Relaxed structures: amorphous La74Al20Zr6 oxide

A learned potential made each cell by melting and quenching, and DFT then relaxed it at 0 K.

A cell of the glass, with its volume free (Al8La30O61Zr2), relaxed in r2SCAN+rVV10:
101
Lattice="11.6904 0 0 0 11.6904 0 0 0 11.6904" pbc="T T T"
O 4.213 10.061 0.192
O 4.138 1.23 0.287
O 9.537 2.564 0.263
La 10.871 0.688 0.398
La 9.682 4.876 0.374
La 5.896 5.109 0.379
La 7.742 9.972 0.412
O 9.276 8.345 0.458
O 0.427 7.499 0.859
O 3.494 7.455 1.154
Zr 2.679 2.558 1.259
La 1.984 9.292 1.349
O 1.343 1.149 1.581
O 7.795 4.244 1.672
O 1.843 4.283 1.885
O 9.145 11.233 1.945
O 6.347 10.032 2.202
La 4.691 11.688 2.231
La 8.238 1.99 2.348
O 10.159 5.686 2.515
La 10.201 8.036 2.542
O 5.605 5.583 2.573
La 5.358 7.93 2.61
O 4.041 2.542 2.731
O 0.559 9.191 3.198
O 6.488 0.758 3.365
O 7.788 7.808 3.397
O 3.628 9.847 3.396
La 11.688 4.109 3.535
O 10.309 1.911 3.553
La 7.866 5.37 3.753
La 3.926 4.667 4.035
La 11.43 11.424 3.999
La 7.691 10.339 4.099
O 1.705 5.536 4.409
O 7.803 3.009 4.463
O 4.227 7.079 4.463
La 2.033 7.832 4.517
O 9.885 9.701 4.536
O 1.848 11.473 4.839
Al 3.326 10.568 5.001
O 9.959 4.975 5.224
La 5.881 1.958 5.375
O 0.51 3.087 5.546
O 6.125 5.184 5.522
O 4.38 0.12 5.679
O 3.622 3.16 5.823
La 9.632 2.305 5.882
O 7.749 0.432 6.002
O 3.358 9.218 6.164
O 11.203 0.55 6.273
O 0.73 7.466 6.34
O 6.667 9.55 6.287
La 2.067 1.566 6.433
La 10.311 8.496 6.539
La 5.22 7.386 6.551
La 1.314 5.058 6.705
Al 9.533 5.338 6.869
Al 6.684 4.599 7.053
Al 7.734 10.729 7.101
O 8.363 4.111 7.324
O 3.36 6.145 7.341
O 8.804 6.876 7.258
O 9.306 10.216 7.569
O 5.979 3.121 7.68
O 10.905 4.927 7.847
La 4.736 10.79 7.839
O 6.215 5.821 8.239
La 2.09 8.334 8.204
O 2.238 11.096 8.279
O 1.871 3.308 8.365
La 11.129 11.51 8.425
O 11.599 9.226 8.454
O 9.052 1.311 8.724
O 6.99 10.929 8.689
La 4.105 4.302 8.839
O 4.651 8.634 8.879
O 4.437 0.836 9.337
Al 11.293 5.555 9.401
O 1.054 6.485 9.42
La 7.778 3.085 9.499
La 7.76 7.077 9.486
Al 8.16 0.108 9.655
Al 1.154 3.034 9.961
O 0.59 1.375 10.135
O 9.995 6.507 10.058
O 11.655 4.246 10.531
O 9.418 10.912 10.523
La 2.526 11.52 10.482
O 5.63 3.224 10.574
O 4.102 6.05 10.582
O 2.317 8.669 10.559
Al 5.319 1.484 10.689
O 7.773 5.137 10.656
La 11.157 8.593 10.686
O 7.011 0.857 10.842
Zr 4.348 8.219 10.875
O 2.554 3.413 11.007
O 6.302 7.772 11.49
O 0.534 10.516 11.618
La 1.966 5.898 11.688

A cell of the glass, with its volume free (Al8La30O63Zr3), relaxed in r2SCAN+rVV10:
104
Lattice="11.7688 0 0 0 11.7688 0 0 0 11.7688" pbc="T T T"
O 0.878 4.227 0.083
Al 6.079 4.804 0.077
O 0.693 8.137 0.14
O 0.914 0.527 0.24
O 2.836 10.161 0.326
O 10.493 10.272 0.442
O 2.889 6.485 0.598
La 6.955 8.273 0.799
O 5.622 3.304 0.895
O 9.193 7.101 1.053
O 6.118 6.069 1.303
O 3.495 1.395 1.496
La 0.609 6.309 1.599
La 0.802 10.043 1.596
La 4.577 11.052 1.623
La 1.272 2.261 1.721
O 3.107 4.046 1.698
O 10.271 4.13 1.721
Al 4.354 2.854 2.038
La 8.909 11.33 1.954
O 8.233 2.24 2.211
O 10.908 1.153 2.338
O 5.314 8.814 2.287
La 8.073 5.106 2.371
Al 9.923 2.593 2.51
Al 9.505 7.961 2.574
O 8.25 9.172 2.721
O 6.607 11.682 2.677
O 11.187 8.256 2.796
La 4.055 6.855 2.874
O 2.323 8.427 3.099
O 4.972 2.711 3.685
O 0.716 5.688 3.765
O 9.165 6.782 3.844
O 0.849 10.777 3.908
O 3.897 11.078 3.856
O 1.557 2.126 4.129
La 7.153 1.55 4.224
O 10.302 2.907 4.207
O 9.014 0.057 4.348
O 6.349 6.654 4.256
La 6.173 9.808 4.305
O 7.767 4.075 4.447
Zr 2.5 9.77 4.649
La 11.246 0.674 4.721
O 3.521 5.656 4.877
La 11.464 7.343 5.013
La 3.584 1.329 5.312
Al 9.265 3.78 5.311
La 0.91 4.006 5.323
La 5.528 4.602 5.395
Zr 7.887 7.1 5.487
O 4.17 8.751 5.489
O 10.295 5.072 5.829
O 5.958 11.639 5.89
O 1.351 8.67 6.062
O 7.101 8.771 6.298
O 2.715 11.156 6.383
O 9.687 7.807 6.538
O 5.487 2.529 6.61
O 8.756 2.691 6.603
O 11.566 2.122 6.693
La 3.05 6.894 6.789
O 2.639 3.046 6.972
O 7.552 5.837 6.972
O 0.673 5.782 7.332
O 4.863 5.446 7.498
La 4.706 10.101 7.455
Al 10.081 2.107 7.633
La 7.119 1.144 7.672
La 9.772 5.757 7.932
La 8.782 9.613 7.882
La 1.115 10.206 7.989
O 9.449 0.559 8.191
O 4.388 7.999 8.365
La 4.578 3.498 8.637
La 1.133 2.97 8.661
O 6.729 10.704 8.796
O 10.448 3.335 8.872
La 6.184 6.825 8.902
Al 0.89 6.36 9.008
O 1.399 8.025 8.965
O 0.939 0.687 9.168
O 10.724 9.895 9.177
O 3.06 10.378 9.182
O 8.471 7.738 9.264
O 6.452 2.344 9.452
O 2.238 5.406 9.587
O 11.124 6.112 9.875
O 2.992 2.823 10.314
La 10.783 0.198 10.506
O 4.998 5.179 10.524
Al 6.294 10.501 10.506
La 2.852 0.414 10.711
La 3.037 8.337 10.688
O 5.608 8.865 10.754
La 10.414 8.287 10.863
O 5.291 0.063 11.093
La 10.091 4.078 11.159
O 9.422 1.851 11.37
Zr 2.841 4.661 11.433
O 7.782 4.463 11.519
La 7.102 1.778 11.595
O 7.618 10.589 11.685

A cell of the glass, with its volume free (Al8La30O61Zr2), relaxed in r2SCAN+rVV10:
101
Lattice="11.5806 0 0 0 11.5806 0 0 0 11.5806" pbc="T T T"
O 3.412 3.028 0.027
O 10.875 3.228 0.019
Al 8.885 6.935 0.26
O 1.049 9.048 0.376
La 9.646 1.36 0.622
O 4.514 5.835 0.833
O 7.246 2.196 1.066
La 6.757 4.596 1.064
O 1.121 5.552 1.111
O 8.144 8.276 1.14
O 2.906 0.184 1.215
O 11.49 0.041 1.3
Zr 2.969 4.53 1.321
O 8.559 10.972 1.328
La 3.495 9.56 1.361
O 9.139 5.664 1.461
Al 0.226 9.939 1.622
La 4.692 1.446 1.975
Al 8.945 9.484 2.133
O 1.531 2.848 2.187
O 10.574 8.944 2.413
O 5.595 10.375 2.392
O 4.29 3.664 2.545
La 11.006 4.17 2.465
O 9.635 2.252 2.897
O 1.399 10.016 2.933
La 1.084 7.326 3.188
O 3.394 8.187 3.235
La 0.814 0.74 3.349
O 6.869 5.162 3.283
O 2.416 5.418 3.383
La 7.92 0.558 3.489
O 8.062 9.557 3.649
La 4.659 6.21 3.727
La 8.443 6.802 3.685
Al 6.255 9.511 3.804
O 6.022 1.803 3.921
O 10.767 6.178 4.022
O 3.119 0.984 4.223
O 6.233 7.835 4.338
O 10.103 11.438 4.263
La 2.484 3.386 4.468
O 0.074 3.372 4.654
La 2.862 9.993 4.878
O 4.629 4.217 5.137
La 7.08 3.671 5.247
O 5.58 10.361 5.222
O 1.251 8.39 5.391
O 8.423 5.627 5.646
La 10.569 9.606 5.571
O 0.814 11.305 5.602
La 10.249 1.725 5.686
O 7.815 1.171 5.8
La 4.938 1.026 5.896
O 4.152 6.744 6.187
La 10.632 5.284 6.268
La 5.902 8.354 6.825
O 8.514 9.325 6.816
O 1.816 5.122 6.943
O 9.125 3.295 7.048
Zr 4.196 4.909 6.999
O 3.283 10.806 7.043
O 10.814 7.458 7.148
O 3.175 2.875 7.206
O 0.39 2.474 7.267
O 5.966 3.866 7.328
La 1.925 7.508 7.542
O 10.288 0.072 7.696
La 1.351 0.293 7.761
Al 1.646 3.581 7.796
La 7.764 11.482 7.865
O 5.538 0.865 8.115
O 6.855 6.815 8.231
O 3.993 8.284 8.48
La 9.089 7.94 8.564
La 7.609 4.705 8.737
O 6.476 9.762 8.836
O 9.959 5.114 8.943
La 10.353 2.662 9.047
O 4.095 5.109 9.014
O 0.147 9.639 9.184
La 4.331 10.595 9.225
Al 10.506 10.903 9.331
La 4.327 2.649 9.423
O 1.268 3.568 9.494
O 2.756 0.808 9.587
O 1.307 7.184 9.769
O 9.014 10.164 9.812
O 8.37 1.545 10.006
O 11.24 0.702 10.117
La 5.026 6.93 10.151
O 6.364 3.459 10.414
Al 0.316 8.433 10.489
La 0.127 5.34 10.601
Al 6.909 1.863 10.936
O 7.533 6.278 10.873
O 10.32 7.535 10.883
O 5.744 0.555 10.994
O 4.886 9.054 11.174
La 7.024 10.058 11.292
La 1.52 1.563 11.464

A cell of the glass, with its volume free (Al8La28O60Zr3), relaxed in r2SCAN+rVV10:
99
Lattice="11.55 0 0 0 11.55 0 0 0 11.55" pbc="T T T"
La 1.975 4.887 0.182
Zr 2.514 1.114 0.344
La 10.647 0.742 0.352
O 7.031 8.355 0.355
La 9.71 4.406 0.594
O 4.522 0.756 0.894
La 5.906 6.226 1.01
O 8.203 11.488 0.96
O 3.623 6.14 1.227
La 2.996 8.305 1.181
O 0.379 8.93 1.395
La 5.998 10.43 1.391
O 2.736 2.896 1.496
O 7.236 2.741 1.634
O 0.211 4.99 1.72
La 9.237 8.953 1.734
O 1.08 0.72 1.838
O 10.228 2.456 1.945
O 8.057 5.494 2.164
O 5.134 8.311 2.299
Al 7.214 4.067 2.764
La 4.539 2.157 2.869
La 0.719 2.932 2.901
O 5.524 4.464 2.934
La 8.453 1.209 3.072
La 0.887 10.371 3.146
O 10.116 10.866 3.107
O 6.135 0.465 3.203
La 0.655 6.685 3.349
O 10.139 7.737 3.532
O 2.314 8.422 3.491
O 7.435 9.396 3.46
Al 6.018 8.383 3.787
O 3.217 0.585 4.17
O 8.021 3.59 4.241
O 2.409 4.714 4.317
O 6.443 6.85 4.501
O 11.021 5.026 4.636
La 8.817 6.064 4.594
La 4.8 5.102 5.103
O 5.1 9.146 5.098
O 0.52 2.54 5.193
La 9.125 10.033 5.195
O 8.027 0.781 5.376
La 5.689 11.414 5.387
O 5.301 2.615 5.524
O 0.935 10.008 5.472
La 2.865 8.539 5.712
Zr 1.054 4.467 5.793
O 1.191 6.833 5.764
La 1.799 0.748 5.912
O 8.978 7.838 6.137
La 7.604 2.865 6.389
O 6.925 5.212 6.717
O 4.17 6.698 6.662
O 7.24 10.096 6.745
O 2.641 3.068 6.835
La 6.494 7.861 6.832
Al 4.261 2.373 6.954
La 11.268 8.093 7.03
O 4.071 0.606 7.105
O 10.318 10.446 7.315
O 0.362 4.815 7.701
O 1.373 0.264 8.239
O 5.179 3.198 8.195
O 1.7 8.645 8.322
O 10.644 1.652 8.395
O 9.189 4.097 8.411
O 4.776 8.905 8.424
Al 11.209 11.52 8.419
O 7.792 1.645 8.655
La 8.236 10.77 8.687
Al 10.606 5.148 8.837
La 1.239 2.8 8.939
La 3.238 6.855 8.876
O 10.261 6.882 8.871
O 7.748 8.256 9.044
Al 9.288 2.471 9.102
La 6.829 4.969 9.073
La 3.444 10.818 9.166
O 3.033 4.452 9.641
Al 4.315 3.25 9.743
O 10.549 10.897 9.934
O 3.448 1.726 9.998
O 5.411 6.67 10.042
Al 8.943 7.346 10.019
Zr 5.97 8.704 10.171
O 6.429 10.808 10.184
O 11.298 4.553 10.324
O 8.303 5.829 10.649
La 0.4 8.895 10.566
O 9.148 2.406 10.843
O 5.677 3.673 10.774
O 1.925 7.146 10.847
La 6.838 1.599 11.15
O 0.879 2.109 11.085
O 2.011 10.819 11.082
O 9.813 8.279 11.172
O 4.385 9.351 11.231

A cell of the glass, with its volume free (Al8La30O61Zr2), relaxed in r2SCAN+rVV10:
101
Lattice="11.6042 0 0 0 11.6042 0 0 0 11.6042" pbc="T T T"
O 2.587 8.624 0.034
O 1.612 5.946 0.061
La 0.815 1.405 0.502
O 11.273 7.901 0.624
Al 8.996 1.602 0.866
O 7.629 2.767 0.949
O 5.637 10.715 1.141
La 7.959 5.152 1.358
La 3.84 6.536 1.362
Al 3.169 3.118 1.665
O 4.51 4.221 1.716
La 3.4 10.634 1.673
La 11.089 10.037 1.798
La 11.53 5.495 1.943
O 6.194 6.853 2.047
O 9.908 0.85 2.237
O 3.779 1.544 2.22
La 6.816 9.065 2.324
O 1.195 0.222 2.415
O 1.602 3.381 2.446
La 5.954 2.524 2.721
O 10.279 3.686 2.695
O 9.335 6.441 2.663
O 3.526 8.577 2.772
O 9.08 9.526 2.891
O 1.991 6.419 2.985
O 7.207 4.336 3.378
Al 2.074 8.074 3.642
O 0.521 8.906 3.576
O 6.717 0.505 3.769
La 11.485 2.083 3.785
O 4.15 10.893 4.237
La 8.855 11.496 4.224
O 4.043 3.462 4.427
La 2.9 1.297 4.477
La 6.381 6.27 4.476
La 10.062 7.809 4.531
O 6.397 8.545 4.535
La 9.211 4.371 4.694
La 2.394 5.001 4.784
O 11.37 5.647 4.765
Al 5.583 11.587 4.967
O 9.479 1.951 5.17
O 2.335 8.14 5.371
O 0.873 0.499 5.496
O 1.267 3.17 5.713
O 8.454 6.603 5.687
O 4.495 6.219 5.848
O 9.776 10.01 5.757
O 4.846 1.307 5.878
La 4.391 8.906 5.97
O 7.134 4.108 6.208
La 0.791 9.925 6.194
O 6.345 10.748 6.298
La 4.979 3.538 6.656
O 11.292 7.831 6.913
O 9.801 4.2 7.082
La 0.093 5.399 7.112
La 8.052 9.483 7.324
O 3.246 10.533 7.279
La 8.436 2.246 7.391
O 2.576 5.207 7.495
Al 4.012 6.235 7.553
La 0.944 1.701 7.665
La 7.931 5.715 7.866
O 6.815 7.776 8.021
La 5.175 0.28 8.134
O 6.209 2.407 8.269
O 3.832 7.798 8.272
O 0.555 11.009 8.324
O 5.25 5.222 8.392
O 10.373 1.786 8.61
Al 10.971 7.907 8.613
O 3.196 2.014 8.891
O 7.598 11.278 8.898
O 10.147 6.336 8.959
O 0.461 3.887 9.2
O 9.723 9.019 9.154
O 8.318 3.699 9.378
La 2.486 9.845 9.455
O 0.823 7.951 9.592
La 10.019 11.374 9.741
O 5.05 10.116 9.808
La 2.573 4.705 9.92
Zr 10.219 3.799 10.028
La 5.589 7.633 9.974
La 6.165 3.648 10.247
Al 3.593 1.504 10.556
O 7.387 6.056 10.58
O 5.34 1.285 10.667
O 4.417 5.737 10.874
La 9.197 7.476 10.971
Zr 6.592 10.955 10.966
O 2.671 0.124 11.088
Al 1.156 7.624 11.307
O 7.329 9.031 11.31
O 10.28 2.246 11.368
O 11.516 11.061 11.41
O 2.856 2.837 11.511
O 8.37 0.209 11.579
O 10.049 5.109 11.561

A cell of the glass, with its volume free (Al8La30O61Zr2), relaxed in r2SCAN+rVV10:
101
Lattice="11.6298 0 0 0 11.6298 0 0 0 11.6298" pbc="T T T"
La 7.575 2.329 0.174
O 0.569 6.34 0.311
O 7.267 6.712 0.32
O 2.981 0.652 0.529
O 4.64 9.839 0.462
Al 8.563 7.807 0.702
O 3.968 4.106 0.85
La 10.041 10.746 1.175
Al 11.106 2.167 1.385
O 0.297 8.986 1.364
O 4.462 6.718 1.483
Zr 5.946 5.223 1.563
Al 11.457 7.308 1.579
O 8.05 9.197 1.564
O 0.327 0.67 1.715
O 9.707 7.095 1.843
La 2.309 5.188 1.949
La 2.461 10.368 1.859
O 9.452 1.957 2.01
La 4.397 2.062 2.097
O 0.116 3.629 2.115
O 7.398 3.835 2.112
O 6.67 1.168 2.224
La 9.57 4.705 2.233
La 6.262 10.461 2.239
Al 8.192 1.315 3.124
O 7.053 6.299 3.08
O 0.333 6.569 3.07
O 4.002 0.009 3.152
O 8.572 11.21 3.231
O 5.048 4.524 3.304
O 2.612 3.236 3.685
O 3.279 8.916 3.653
La 4.827 7.268 3.844
La 8.424 7.91 3.986
O 1.321 10.569 4.036
La 0.996 1.201 4.101
O 2.748 6.016 4.144
O 6.426 9.095 4.115
O 9.772 4.434 4.537
La 1.052 8.312 4.539
O 8.04 1.913 4.749
La 7.152 4.408 4.8
La 0.565 4.807 4.794
Zr 3.856 4.303 5.049
La 3.769 10.675 5.244
O 10.688 0.396 5.353
O 10.255 8.871 5.388
La 8.526 10.89 5.562
O 5.137 2.938 5.687
O 0.472 2.777 5.784
O 5.13 5.885 5.791
O 8.092 6.621 5.937
O 2.232 0.512 6.096
O 5.984 11.311 6.142
La 9.87 2.497 6.187
O 0.44 6.641 6.168
O 2.502 4.481 6.602
O 1.969 9.095 6.879
O 7.706 3.744 6.962
La 0.205 10.826 6.971
La 10.09 7.291 7.183
O 7.507 9.172 7.246
La 6.327 1.735 7.368
O 8.761 0.599 7.455
O 4.553 9.278 7.528
Al 6.062 10.164 7.476
La 2.139 2.31 7.556
La 6.336 6.89 7.621
La 2.258 6.482 7.852
O 0.191 1.084 8.34
Al 2.965 9.523 8.306
O 10.483 9.292 8.391
O 10.098 3.636 8.482
Al 8.384 4.008 8.535
O 4.333 1.957 8.694
O 6.333 11.178 8.88
O 0.184 6.559 8.959
O 7.99 5.656 9.06
O 4.403 5.999 9.089
O 2.598 11.041 9.11
O 7.696 2.65 9.423
La 9.756 1.199 9.464
La 8.26 9.742 9.546
O 2.646 8.303 9.552
O 6.502 8.253 9.665
O 1.855 3.44 9.8
La 4.311 3.782 10.166
La 11.431 4.616 10.31
La 0.21 8.586 10.3
La 4.636 0.029 10.391
La 1.267 0.935 10.662
Al 7.777 5.479 10.8
O 11.305 10.917 10.757
La 4.715 7.738 10.9
O 9.553 8.371 11.016
O 8.505 0.031 11.196
O 6.357 4.52 11.227
O 10.994 2.33 11.267
O 9.199 4.654 11.412
O 5.369 1.872 11.49
